Relaxed structures: Na2CdI4

In Na2CdI4, a fraction x of the Na atoms was replaced by Li. Every composition used one cell of 7 atoms with 2 of these sites, and the atoms and the lattice relaxed.

Na2CdI4 (Cmmm), relaxed in r2SCAN+D3(BJ)-ATM (our DFT code):
{"group": "Cmmm", "cell": {"a": 9.035, "b": 12.632, "c": 4.383}, "sites": [["Cd", "2c", 0, 0.5, 0.5], ["I", "4g", 0.2327, 0.5, 0], ["I", "4j", 0, 0.2608, 0.5], ["Na", "4e", 0.25, 0.25, 0]]}

NaLiCdI4 (P2/m), relaxed in PBEsol (our DFT code):
{"group": "P2/m", "cell": {"a": 7.336, "b": 4.271, "c": 7.755, "beta": 108.95}, "sites": [["Cd", "1h", 0.5, 0.5, 0.5], ["I", "2m", 0.2532, 0, 0.271], ["I", "2n", 0.2419, 0.5, 0.728], ["Li", "1c", 0, 0, 0.5], ["Na", "1d", 0.5, 0, 0]]}

NaLiCdI4 (P2/m), relaxed in OFR2 (VASP):
{"group": "P2/m", "cell": {"a": 7.341, "b": 4.27, "c": 7.675, "beta": 109.24}, "sites": [["Cd", "1h", 0.5, 0.5, 0.5], ["I", "2m", 0.2513, 0, 0.2667], ["I", "2n", 0.2427, 0.5, 0.7309], ["Li", "1c", 0, 0, 0.5], ["Na", "1d", 0.5, 0, 0]]}

NaLiCdI4 (P2/m), relaxed in r2SCAN+D3(BJ)-ATM (our DFT code):
{"group": "P2/m", "cell": {"a": 7.409, "b": 4.308, "c": 7.704, "beta": 109.25}, "sites": [["Cd", "1h", 0.5, 0.5, 0.5], ["I", "2m", 0.2517, 0, 0.2658], ["I", "2n", 0.2436, 0.5, 0.7321], ["Li", "1c", 0, 0, 0.5], ["Na", "1d", 0.5, 0, 0]]}

Li2CdI4 (Cmmm), relaxed in PBEsol (our DFT code):
{"group": "Cmmm", "cell": {"a": 8.392, "b": 11.905, "c": 4.202}, "sites": [["Cd", "2c", 0, 0.5, 0.5], ["I", "4g", 0.2491, 0.5, 0], ["I", "4j", 0, 0.2504, 0.5], ["Li", "4e", 0.25, 0.25, 0]]}

Li2CdI4 (Cmmm), relaxed in OFR2 (VASP):
{"group": "Cmmm", "cell": {"a": 8.394, "b": 11.879, "c": 4.21}, "sites": [["Cd", "2c", 0, 0.5, 0.5], ["I", "4g", 0.2498, 0.5, 0], ["I", "4j", 0, 0.2499, 0.5], ["Li", "4e", 0.25, 0.25, 0]]}
